Relaxed surfaces of Pt2W2C (P63/mmc)

Miller indices refer to the conventional cell with roughly a = 2.9 Å, c = 19.0 Å. A slab's termination, or an adsorbate's site, needn't be the most stable one. Unless it was free, the lattice is the bulk crystal's, which may come from another functional.

A (0001) slab (2 C, 4 Pt and 4 W atoms), relaxed in r2SCAN:
10
Lattice="2.8692 0 0 -1.4346 2.4848 0 0 0 31.2953" pbc="T T F"
Pt 1.435 0.828 7.403
W 0 0 9.517
C 1.435 0.828 10.912
W 0 0 12.302
Pt 1.435 0.828 14.451
Pt 0 1.657 16.844
W 0 0 18.993
C 0 1.657 20.383
W 0 0 21.778
Pt 0 1.657 23.892
